Relaxed structures: P42/mnm ZnF2(110) on R-3c AlF3(10-14)

3 cells of ZnF2(110) on 2 of AlF3(10-14), with [1-10] along [20-2-1]; the film is strained by +4.6% and +2.1% in the plane and −1.5% along its normal. The learned potential PET-MAD placed the film on the substrate, for up to three pairs of terminations. DFT then relaxed up to 6 Å on each side of the interface, with the rest of the substrate held and the rest of the film rigid, and the same atoms of each slab alone.

The interface (32 Al, 168 F and 36 Zn atoms), relaxed in r2SCAN+rVV10:
236
Lattice="0 6.9255 0 -9.5902 0 0 0 0 53.76" pbc="T T F"
F -6.761 4.644 7.094
F -1.966 4.644 7.094
F -7.792 1.222 7.157
F -2.997 1.222 7.157
Al -7.208 1.036 8.681
Al -2.413 1.036 8.681
Al -7.195 4.487 8.666
Al -2.4 4.487 8.666
F -6.686 2.762 8.798
F -1.89 2.762 8.798
F -7.676 6.228 8.802
F -2.881 6.228 8.802
F -5.689 0.614 9.531
F -0.893 0.614 9.531
F -8.694 4.067 9.532
F -3.899 4.067 9.532
F -8.18 1.339 10.138
F -3.385 1.339 10.138
F -6.201 4.794 10.112
F -1.406 4.794 10.112
Al -4.806 0.865 11.1
Al -0.011 0.865 11.1
F -5.294 2.599 11.13
F -0.499 2.599 11.13
Al -9.583 4.33 11.095
Al -4.788 4.33 11.095
F -9.085 6.067 11.118
F -4.29 6.067 11.118
F -6.263 0.437 12.062
F -1.468 0.437 12.062
F -8.127 3.915 12.07
F -3.332 3.915 12.07
F -8.654 1.125 12.613
F -3.859 1.125 12.613
F -5.745 4.593 12.604
F -0.95 4.593 12.604
Al -7.193 0.713 13.591
Al -2.398 0.713 13.591
F -6.708 2.445 13.591
F -1.913 2.445 13.591
Al -7.193 4.176 13.591
Al -2.398 4.176 13.591
F -7.677 5.907 13.591
F -2.882 5.907 13.591
F -5.752 0.306 14.586
F -0.957 0.306 14.586
F -8.634 3.769 14.586
F -3.839 3.769 14.586
F -8.149 0.977 15.09
F -3.354 0.977 15.09
F -6.236 4.44 15.09
F -1.441 4.44 15.09
Al -4.795 0.571 16.086
Al 0 0.571 16.086
F -5.28 2.302 16.086
F -0.484 2.302 16.086
Al -4.795 4.033 16.086
Al 0 4.033 16.086
F -9.106 5.765 16.086
F -4.311 5.765 16.086
F -6.236 0.164 17.081
F -1.441 0.164 17.081
F -8.149 3.627 17.081
F -3.354 3.627 17.081
F -8.634 0.835 17.585
F -3.839 0.835 17.585
F -5.752 4.298 17.585
F -0.957 4.298 17.585
Al -7.193 0.428 18.58
Al -2.398 0.428 18.58
F -6.708 2.159 18.58
F -1.913 2.159 18.58
Al -7.193 3.891 18.58
Al -2.398 3.891 18.58
F -7.677 5.622 18.58
F -2.882 5.622 18.58
F -5.752 0.021 19.575
F -0.957 0.021 19.575
F -8.634 3.484 19.575
F -3.839 3.484 19.575
F -8.149 0.692 20.079
F -3.354 0.692 20.079
F -6.236 4.155 20.079
F -1.441 4.155 20.079
Al -4.795 0.285 21.074
Al 0 0.285 21.074
F -5.28 2.017 21.074
F -0.484 2.017 21.074
Al -4.795 3.748 21.074
Al 0 3.748 21.074
F -9.106 5.479 21.074
F -4.311 5.479 21.074
F -3.385 3.319 22.122
F -8.146 3.36 22.085
F -6.234 6.784 22.058
F -1.459 6.807 22.059
F -8.636 0.537 22.6
F -3.866 0.567 22.561
F -5.745 4.038 22.568
F -0.973 4.001 22.573
Al -2.452 0.137 23.542
F -6.675 1.877 23.541
F -2.917 5.323 23.544
Al -7.144 0.15 23.565
F -1.916 1.861 23.579
Al -7.155 3.617 23.588
Al -2.404 3.598 23.617
F -7.66 5.355 23.593
F -1 6.581 24.514
F -8.587 3.18 24.562
F -5.75 6.678 24.606
F -3.739 3.205 24.762
F -3.38 0.394 25.022
F -8.079 0.457 25.102
F -6.184 3.864 25.065
F -1.371 3.907 25.057
F -0.459 1.708 25.942
Al -9.567 6.911 25.859
F -8.995 5.214 25.983
Al -4.793 0.029 26.137
F -5.219 1.773 26.134
Al -9.541 3.46 26.059
F -4.344 5.213 26.134
Al -4.814 3.503 26.225
F -8.222 2.979 27.127
F -6.213 6.654 27.177
F -3.629 0.272 27.429
F -0.685 6.705 27.385
F -0.874 3.749 27.549
F -3.586 3.234 27.6
F -5.947 3.752 27.593
Zn -8.26 3.311 29.039
F -8.263 1.151 29.119
Zn -1.959 3.346 29.096
F -8.254 5.404 29.058
Zn -6.619 6.767 29.108
F -5.144 1.317 29.315
F -1.84 1.312 29.302
Zn -5.044 3.366 29.264
Zn -0.282 6.746 29.271
Zn -3.441 6.862 29.273
F -4.985 5.486 29.379
F -1.941 5.452 29.367
F -0.238 3.337 30.276
F -6.761 3.37 30.331
F -3.445 3.325 30.41
F -6.703 6.766 31.142
F -0.26 6.78 31.203
F -3.462 6.895 31.225
F -8.271 1.98 32.372
F -5.09 1.992 32.389
F -1.845 1.991 32.392
Zn -6.682 3.327 32.38
Zn -3.461 3.319 32.416
Zn -0.269 3.325 32.35
F -8.274 4.661 32.392
F -5.073 4.665 32.379
F -1.859 4.668 32.395
Zn -8.25 6.79 32.425
Zn -5.09 6.788 32.384
Zn -1.868 6.789 32.445
F -6.662 6.777 33.677
F -3.466 6.777 33.677
F -0.269 6.777 33.677
F -6.662 3.312 34.396
F -3.466 3.312 34.396
F -0.269 3.312 34.396
F -8.261 1.209 35.667
F -5.065 1.209 35.667
F -1.868 1.209 35.667
Zn -8.261 3.313 35.669
Zn -5.064 3.313 35.669
Zn -1.867 3.313 35.669
F -8.262 5.417 35.67
F -5.065 5.417 35.67
F -1.868 5.417 35.67
Zn -6.663 6.776 35.668
Zn -3.466 6.776 35.668
Zn -0.27 6.776 35.668
F -6.662 3.314 36.94
F -3.466 3.314 36.94
F -0.269 3.314 36.94
F -6.662 6.774 37.66
F -3.466 6.774 37.66
F -0.269 6.774 37.66
F -8.262 1.955 38.933
F -5.065 1.955 38.933
F -1.868 1.955 38.933
Zn -6.663 3.313 38.931
Zn -3.466 3.313 38.931
Zn -0.27 3.313 38.931
F -8.261 4.672 38.93
F -5.065 4.672 38.93
F -1.868 4.672 38.93
Zn -8.261 6.776 38.932
Zn -5.064 6.776 38.932
Zn -1.867 6.776 38.932
F -6.662 6.777 40.203
F -3.466 6.777 40.203
F -0.269 6.777 40.203
F -6.662 3.312 40.923
F -3.466 3.312 40.923
F -0.269 3.312 40.923
F -8.262 1.212 42.189
F -5.066 1.212 42.189
F -1.869 1.212 42.189
Zn -8.26 3.308 42.161
Zn -5.063 3.308 42.161
Zn -1.866 3.308 42.161
F -8.261 5.408 42.185
F -5.065 5.408 42.185
F -1.868 5.408 42.185
Zn -6.664 6.772 42.222
Zn -3.467 6.772 42.222
Zn -0.271 6.772 42.222
F -6.662 3.312 43.443
F -3.465 3.312 43.443
F -0.268 3.312 43.443
F -6.664 6.778 44.201
F -3.468 6.778 44.201
F -0.271 6.778 44.201
Zn -6.659 3.313 45.409
Zn -3.462 3.313 45.409
Zn -0.266 3.313 45.409
F -8.257 2.064 45.598
F -5.06 2.064 45.598
F -1.864 2.064 45.598
F -8.259 4.566 45.591
F -5.063 4.566 45.591
F -1.866 4.566 45.591
Zn -8.259 6.776 45.601
Zn -5.062 6.776 45.601
Zn -1.865 6.776 45.601
F -6.661 6.778 46.701
F -3.464 6.778 46.701
F -0.267 6.778 46.701

The strained slab of P42/mnm ZnF2(110) alone (72 F and 36 Zn atoms), relaxed in r2SCAN+rVV10:
108
Lattice="0 6.9255 0 -9.5902 0 0 0 0 32" pbc="T T F"
F -6.592 3.288 6.612
F -3.394 3.287 6.612
F -0.198 3.288 6.612
F -8.189 1.08 7.715
F -4.992 1.078 7.714
F -1.795 1.08 7.714
Zn -8.19 3.288 7.706
Zn -4.993 3.288 7.705
Zn -1.797 3.288 7.705
F -8.189 5.496 7.712
F -4.992 5.498 7.713
F -1.795 5.497 7.712
Zn -6.591 6.75 7.906
Zn -3.393 6.751 7.905
Zn -0.197 6.75 7.905
F -6.594 3.289 9.109
F -3.396 3.289 9.109
F -0.201 3.288 9.109
F -6.593 6.748 9.862
F -3.396 6.748 9.861
F -0.199 6.748 9.861
F -8.192 1.917 11.114
F -4.996 1.917 11.114
F -1.798 1.917 11.114
Zn -6.594 3.285 11.083
Zn -3.397 3.285 11.083
Zn -0.2 3.285 11.083
F -8.193 4.654 11.117
F -4.995 4.654 11.117
F -1.799 4.654 11.116
Zn -8.191 6.748 11.145
Zn -4.994 6.748 11.145
Zn -1.798 6.749 11.145
F -6.593 6.749 12.378
F -3.396 6.749 12.378
F -0.2 6.749 12.378
F -6.593 3.284 13.098
F -3.396 3.284 13.098
F -0.2 3.284 13.098
F -8.192 1.181 14.368
F -4.995 1.181 14.368
F -1.798 1.181 14.368
Zn -8.191 3.286 14.37
Zn -4.995 3.286 14.37
Zn -1.798 3.286 14.37
F -8.192 5.39 14.371
F -4.996 5.39 14.371
F -1.799 5.39 14.371
Zn -6.594 6.748 14.369
Zn -3.397 6.748 14.369
Zn -0.2 6.748 14.369
F -6.593 3.287 15.641
F -3.396 3.287 15.641
F -0.2 3.287 15.641
F -6.593 6.747 16.361
F -3.396 6.747 16.361
F -0.2 6.747 16.361
F -8.192 1.927 17.634
F -4.996 1.927 17.634
F -1.799 1.927 17.634
Zn -6.594 3.285 17.632
Zn -3.397 3.285 17.632
Zn -0.2 3.285 17.632
F -8.192 4.644 17.631
F -4.995 4.644 17.631
F -1.798 4.644 17.631
Zn -8.191 6.749 17.633
Zn -4.995 6.749 17.633
Zn -1.798 6.749 17.633
F -6.593 6.749 18.904
F -3.396 6.749 18.904
F -0.2 6.749 18.904
F -6.593 3.284 19.624
F -3.396 3.284 19.624
F -0.2 3.284 19.624
F -8.193 1.184 20.89
F -4.996 1.184 20.89
F -1.8 1.184 20.89
Zn -8.191 3.28 20.863
Zn -4.994 3.28 20.863
Zn -1.797 3.28 20.863
F -8.192 5.38 20.887
F -4.995 5.38 20.887
F -1.799 5.38 20.887
Zn -6.595 6.745 20.924
Zn -3.398 6.745 20.924
Zn -0.201 6.745 20.924
F -6.592 3.284 22.144
F -3.395 3.284 22.144
F -0.199 3.284 22.144
F -6.595 6.751 22.902
F -3.398 6.751 22.902
F -0.202 6.751 22.902
Zn -6.59 3.285 24.11
Zn -3.393 3.285 24.11
Zn -0.196 3.285 24.11
F -8.188 2.036 24.299
F -4.991 2.036 24.299
F -1.794 2.036 24.299
F -8.19 4.538 24.292
F -4.993 4.538 24.292
F -1.796 4.538 24.292
Zn -8.19 6.748 24.302
Zn -4.993 6.748 24.302
Zn -1.796 6.748 24.302
F -6.591 6.75 25.402
F -3.395 6.75 25.402
F -0.198 6.75 25.402

The interface (32 Al, 168 F and 36 Zn atoms), relaxed in r2SCAN+rVV10:
236
Lattice="0 6.9255 0 -9.5902 0 0 0 0 53.76" pbc="T T F"
F -6.472 4.708 7.138
F -1.677 4.708 7.138
F -7.95 1.26 7.159
F -3.155 1.26 7.159
Al -7.239 1.037 8.628
Al -2.444 1.037 8.628
Al -7.151 4.495 8.623
Al -2.356 4.495 8.623
F -6.693 2.757 8.727
F -1.898 2.757 8.727
F -7.683 6.22 8.726
F -2.888 6.22 8.726
F -5.718 0.62 9.487
F -0.922 0.62 9.487
F -8.667 4.078 9.486
F -3.872 4.078 9.486
F -8.187 1.332 10.096
F -3.392 1.332 10.096
F -6.195 4.795 10.087
F -1.4 4.795 10.087
Al -4.818 0.869 11.054
Al -0.022 0.869 11.054
F -5.299 2.608 11.075
F -0.504 2.608 11.075
Al -9.569 4.331 11.052
Al -4.774 4.331 11.052
F -9.09 6.071 11.074
F -4.295 6.071 11.074
F -6.269 0.449 12.019
F -1.473 0.449 12.019
F -8.12 3.911 12.02
F -3.325 3.911 12.02
F -8.658 1.129 12.57
F -3.863 1.129 12.57
F -5.729 4.591 12.568
F -0.934 4.591 12.568
Al -7.193 0.713 13.548
Al -2.398 0.713 13.548
F -6.708 2.445 13.548
F -1.913 2.445 13.548
Al -7.193 4.176 13.548
Al -2.398 4.176 13.548
F -7.677 5.907 13.548
F -2.882 5.907 13.548
F -5.752 0.306 14.543
F -0.957 0.306 14.543
F -8.634 3.769 14.543
F -3.839 3.769 14.543
F -8.149 0.977 15.047
F -3.354 0.977 15.047
F -6.236 4.44 15.047
F -1.441 4.44 15.047
Al -4.795 0.571 16.042
Al 0 0.571 16.042
F -5.28 2.302 16.042
F -0.484 2.302 16.042
Al -4.795 4.033 16.042
Al 0 4.033 16.042
F -9.106 5.765 16.042
F -4.311 5.765 16.042
F -6.236 0.164 17.037
F -1.441 0.164 17.037
F -8.149 3.627 17.037
F -3.354 3.627 17.037
F -8.634 0.835 17.541
F -3.839 0.835 17.541
F -5.752 4.298 17.541
F -0.957 4.298 17.541
Al -7.193 0.428 18.536
Al -2.398 0.428 18.536
F -6.708 2.159 18.536
F -1.913 2.159 18.536
Al -7.193 3.891 18.536
Al -2.398 3.891 18.536
F -7.677 5.622 18.536
F -2.882 5.622 18.536
F -5.752 0.021 19.532
F -0.957 0.021 19.532
F -8.634 3.484 19.532
F -3.839 3.484 19.532
F -8.149 0.692 20.036
F -3.354 0.692 20.036
F -6.236 4.155 20.036
F -1.441 4.155 20.036
Al -4.795 0.285 21.031
Al 0 0.285 21.031
F -5.28 2.017 21.031
F -0.484 2.017 21.031
Al -4.795 3.748 21.031
Al 0 3.748 21.031
F -9.106 5.479 21.031
F -4.311 5.479 21.031
F -8.138 3.346 22.04
F -3.353 3.317 21.999
F -1.453 6.808 22.01
F -6.214 6.792 22.067
F -8.617 0.537 22.529
F -3.85 0.578 22.528
F -5.714 4.041 22.535
F -0.964 4.006 22.552
Al -2.417 0.147 23.514
F -6.668 1.868 23.523
F -1.92 1.887 23.514
Al -7.124 3.603 23.523
Al -2.459 3.606 23.509
F -7.65 5.321 23.541
F -2.929 5.338 23.482
Al -7.181 0.139 23.568
F -8.559 3.112 24.515
F -3.858 3.187 24.54
F -0.977 6.608 24.462
F -5.778 6.69 24.632
F -8.197 0.403 25.02
F -3.344 0.44 25.018
F -1.534 3.894 25.049
F -6.224 3.854 25.056
Al -0.06 3.413 25.815
F -0.608 1.716 25.864
F -9.154 5.124 25.93
F -4.208 5.228 25.987
Al -0.068 6.885 25.99
Al -4.722 0.017 26.1
F -5.226 1.76 26.109
Al -4.77 3.512 26.105
F -1.444 6.454 27.009
F -3.34 3.188 27.127
F -5.884 6.451 27.326
F -9.166 3.218 27.435
F -8.793 0.26 27.47
F -5.745 3.902 27.545
F -3.69 0.407 27.613
F -6.793 1.541 28.371
Zn -1.938 6.908 28.863
Zn -5.161 0.533 28.982
F -1.843 4.773 28.977
F -1.663 2.012 29.06
Zn -3.171 3.284 29.075
Zn -6.843 3.354 29.079
F -8.127 4.912 29.144
Zn -8.175 0.278 29.27
Zn -0.183 3.683 29.255
F -4.801 2.4 29.544
F -8.523 2.248 29.847
F -0.34 6.817 30.174
F -3.507 6.897 30.159
F -6.527 6.832 30.327
F -6.587 3.668 31.051
F -3.335 3.752 31.051
F -0.301 3.877 31.182
Zn -3.42 0.097 32.239
F -1.831 1.47 32.212
Zn -6.6 0.038 32.326
Zn -0.246 0.088 32.255
F -8.213 1.405 32.326
F -4.997 1.437 32.257
Zn -8.211 3.532 32.287
Zn -4.996 3.553 32.264
F -8.218 5.684 32.292
F -4.987 5.656 32.331
F -1.85 5.739 32.343
Zn -1.841 3.608 32.382
F -6.622 3.529 33.569
F -3.425 3.529 33.569
F -0.228 3.529 33.569
F -6.622 0.064 34.289
F -3.425 0.064 34.289
F -0.228 0.064 34.289
Zn -8.22 0.065 35.561
Zn -5.023 0.065 35.561
Zn -1.827 0.065 35.561
F -8.221 2.169 35.562
F -5.024 2.169 35.562
F -1.827 2.169 35.562
Zn -6.622 3.527 35.56
Zn -3.425 3.527 35.56
Zn -0.229 3.527 35.56
F -8.22 4.886 35.559
F -5.024 4.886 35.559
F -1.827 4.886 35.559
F -6.622 0.066 36.833
F -3.425 0.066 36.833
F -0.228 0.066 36.833
F -6.622 3.526 37.552
F -3.425 3.526 37.552
F -0.228 3.526 37.552
Zn -6.622 0.065 38.823
Zn -3.425 0.065 38.823
Zn -0.229 0.065 38.823
F -8.22 1.423 38.822
F -5.024 1.423 38.822
F -1.827 1.423 38.822
Zn -8.22 3.528 38.825
Zn -5.023 3.528 38.825
Zn -1.827 3.528 38.825
F -8.221 5.632 38.825
F -5.024 5.632 38.825
F -1.827 5.632 38.825
F -6.622 3.529 40.096
F -3.425 3.529 40.096
F -0.228 3.529 40.096
F -6.622 0.064 40.815
F -3.425 0.064 40.815
F -0.228 0.064 40.815
Zn -8.219 0.06 42.054
Zn -5.022 0.06 42.054
Zn -1.826 0.06 42.054
F -8.22 2.16 42.078
F -5.024 2.16 42.078
F -1.827 2.16 42.078
Zn -6.623 3.524 42.115
Zn -3.427 3.524 42.115
Zn -0.23 3.524 42.115
F -8.221 4.889 42.082
F -5.025 4.889 42.082
F -1.828 4.889 42.082
F -6.621 0.064 43.335
F -3.424 0.064 43.335
F -0.227 0.064 43.335
F -6.623 3.53 44.094
F -3.427 3.53 44.094
F -0.23 3.53 44.094
Zn -6.618 0.065 45.302
Zn -3.421 0.065 45.302
Zn -0.225 0.065 45.302
F -8.218 1.318 45.483
F -5.022 1.318 45.483
F -1.825 1.318 45.483
Zn -8.218 3.527 45.493
Zn -5.021 3.527 45.493
Zn -1.825 3.527 45.493
F -8.216 5.741 45.49
F -5.019 5.741 45.49
F -1.823 5.741 45.49
F -6.62 3.53 46.594
F -3.423 3.53 46.594
F -0.226 3.53 46.594

The interface (32 Al, 168 F and 36 Zn atoms), relaxed in r2SCAN+rVV10:
236
Lattice="0 6.9255 0 -9.5902 0 0 0 0 53.76" pbc="T T F"
F -7.52 1.108 7
F -2.725 1.108 7
F -6.388 4.782 7.237
F -1.593 4.782 7.237
Al -7.21 1 8.611
Al -2.415 1 8.611
F -6.756 2.754 8.731
F -1.961 2.754 8.731
Al -7.179 4.502 8.668
Al -2.384 4.502 8.668
F -7.77 6.205 8.751
F -2.975 6.205 8.751
F -5.715 0.606 9.506
F -0.92 0.606 9.506
F -8.71 4.073 9.505
F -3.915 4.073 9.505
F -8.21 1.327 10.058
F -3.415 1.327 10.058
F -6.23 4.785 10.137
F -1.435 4.785 10.137
Al -4.813 0.862 11.07
Al -0.018 0.862 11.07
F -5.307 2.594 11.089
F -0.512 2.594 11.089
Al -9.578 4.321 11.081
Al -4.783 4.321 11.081
F -9.1 6.06 11.103
F -4.305 6.06 11.103
F -6.276 0.455 12.038
F -1.481 0.455 12.038
F -8.109 3.909 12.04
F -3.314 3.909 12.04
F -8.633 1.135 12.568
F -3.838 1.135 12.568
F -5.738 4.587 12.594
F -0.943 4.587 12.594
Al -7.193 0.713 13.574
Al -2.398 0.713 13.574
F -6.708 2.445 13.574
F -1.913 2.445 13.574
Al -7.193 4.176 13.574
Al -2.398 4.176 13.574
F -7.677 5.907 13.574
F -2.882 5.907 13.574
F -5.752 0.306 14.569
F -0.957 0.306 14.569
F -8.634 3.769 14.569
F -3.839 3.769 14.569
F -8.149 0.977 15.073
F -3.354 0.977 15.073
F -6.236 4.44 15.073
F -1.441 4.44 15.073
Al -4.795 0.571 16.068
Al 0 0.571 16.068
F -5.28 2.302 16.068
F -0.484 2.302 16.068
Al -4.795 4.033 16.068
Al 0 4.033 16.068
F -9.106 5.765 16.068
F -4.311 5.765 16.068
F -6.236 0.164 17.064
F -1.441 0.164 17.064
F -8.149 3.627 17.064
F -3.354 3.627 17.064
F -8.634 0.835 17.568
F -3.839 0.835 17.568
F -5.752 4.298 17.568
F -0.957 4.298 17.568
Al -7.193 0.428 18.563
Al -2.398 0.428 18.563
F -6.708 2.159 18.563
F -1.913 2.159 18.563
Al -7.193 3.891 18.563
Al -2.398 3.891 18.563
F -7.677 5.622 18.563
F -2.882 5.622 18.563
F -5.752 0.021 19.558
F -0.957 0.021 19.558
F -8.634 3.484 19.558
F -3.839 3.484 19.558
F -8.149 0.692 20.062
F -3.354 0.692 20.062
F -6.236 4.155 20.062
F -1.441 4.155 20.062
Al -4.795 0.285 21.057
Al 0 0.285 21.057
F -5.28 2.017 21.057
F -0.484 2.017 21.057
Al -4.795 3.748 21.057
Al 0 3.748 21.057
F -9.106 5.479 21.057
F -4.311 5.479 21.057
F -6.246 6.806 22.041
F -8.179 3.324 22.093
F -3.359 3.357 22.087
F -1.427 6.787 22.051
F -8.652 0.573 22.537
F -5.778 4.017 22.54
F -3.821 0.531 22.582
F -0.95 4.037 22.562
Al -7.236 0.149 23.513
F -6.703 1.871 23.54
F -1.866 1.887 23.523
F -7.71 5.339 23.528
Al -2.322 0.158 23.563
Al -7.205 3.607 23.584
Al -2.361 3.619 23.589
F -2.838 5.361 23.604
F -5.809 6.609 24.53
F -3.785 3.19 24.579
F -0.931 6.708 24.625
F -8.56 3.222 24.703
F -8.163 0.429 24.983
F -6.185 3.921 25.014
F -3.254 0.495 25.097
F -1.409 3.853 25.102
Al -4.741 0.036 25.838
F -5.291 1.74 25.918
F -4.243 5.239 25.935
Al -9.495 0.039 26.139
Al -4.787 3.494 26.054
F -9.121 5.214 26.091
F -0.389 1.769 26.154
Al -0.004 3.504 26.203
F -3.499 3.053 27.174
F -1.255 6.672 27.244
F -8.22 0.23 27.369
F -8.344 3.253 27.477
F -5.786 3.849 27.47
F -5.074 6.857 27.489
F -1.112 3.732 27.686
Zn -2.863 3.464 28.98
F -3.021 5.538 29.143
Zn -7.781 0.089 29.238
F -2.953 1.316 29.187
Zn -9.367 3.481 29.22
Zn -1.368 6.878 29.187
Zn -4.567 0.024 29.332
F -6.198 1.475 29.313
Zn -6.171 3.534 29.309
F -9.48 1.415 29.371
F -9.324 5.573 29.359
F -6.247 5.634 29.468
F -4.456 3.496 30.302
F -7.775 3.478 30.418
F -1.427 3.529 30.383
F -1.405 0.002 31.193
F -7.764 0.114 31.227
F -4.543 0.081 31.252
Zn -9.372 0.064 32.412
F -9.368 2.184 32.429
F -6.134 2.2 32.401
F -2.957 2.174 32.432
Zn -7.755 3.522 32.438
Zn -4.534 3.517 32.391
Zn -1.367 3.528 32.409
F -9.353 4.865 32.419
F -6.136 4.861 32.393
F -2.969 4.857 32.437
Zn -6.166 0.061 32.455
Zn -2.948 0.061 32.475
F -7.753 0.058 33.708
F -4.556 0.058 33.708
F -1.36 0.058 33.708
F -7.753 3.518 34.427
F -4.556 3.518 34.427
F -1.36 3.518 34.427
Zn -7.754 0.057 35.698
Zn -4.557 0.057 35.698
Zn -1.36 0.057 35.698
F -9.352 1.416 35.697
F -6.155 1.416 35.697
F -2.959 1.416 35.697
Zn -9.352 3.52 35.7
Zn -6.155 3.52 35.7
Zn -2.958 3.52 35.7
F -9.352 5.624 35.7
F -6.156 5.624 35.7
F -2.959 5.624 35.7
F -7.753 3.521 36.971
F -4.556 3.521 36.971
F -1.36 3.521 36.971
F -7.753 0.056 37.69
F -4.556 0.056 37.69
F -1.36 0.056 37.69
Zn -9.352 0.058 38.963
Zn -6.155 0.058 38.963
Zn -2.958 0.058 38.963
F -9.352 2.161 38.964
F -6.156 2.161 38.964
F -2.959 2.161 38.964
Zn -7.754 3.519 38.962
Zn -4.557 3.519 38.962
Zn -1.36 3.519 38.962
F -9.352 4.878 38.961
F -6.155 4.878 38.961
F -2.959 4.878 38.961
F -7.753 0.058 40.234
F -4.556 0.058 40.234
F -1.36 0.058 40.234
F -7.753 3.518 40.953
F -4.556 3.518 40.953
F -1.36 3.518 40.953
F -9.353 1.418 42.22
F -6.156 1.418 42.22
F -2.96 1.418 42.22
Zn -9.351 3.515 42.192
Zn -6.154 3.515 42.192
Zn -2.957 3.515 42.192
F -9.352 5.615 42.216
F -6.155 5.615 42.216
F -2.959 5.615 42.216
Zn -7.755 0.054 42.253
Zn -4.558 0.054 42.253
Zn -1.361 0.054 42.253
F -7.752 3.519 43.474
F -4.556 3.519 43.474
F -1.359 3.519 43.474
F -7.755 0.06 44.232
F -4.558 0.06 44.232
F -1.362 0.06 44.232
Zn -7.75 3.52 45.44
Zn -4.553 3.52 45.44
Zn -1.356 3.52 45.44
Zn -9.35 0.057 45.632
Zn -6.153 0.057 45.632
Zn -2.956 0.057 45.632
F -9.348 2.271 45.628
F -6.151 2.271 45.628
F -2.954 2.271 45.628
F -9.35 4.773 45.622
F -6.153 4.773 45.622
F -2.957 4.773 45.622
F -7.752 0.059 46.732
F -4.555 0.059 46.732
F -1.358 0.059 46.732
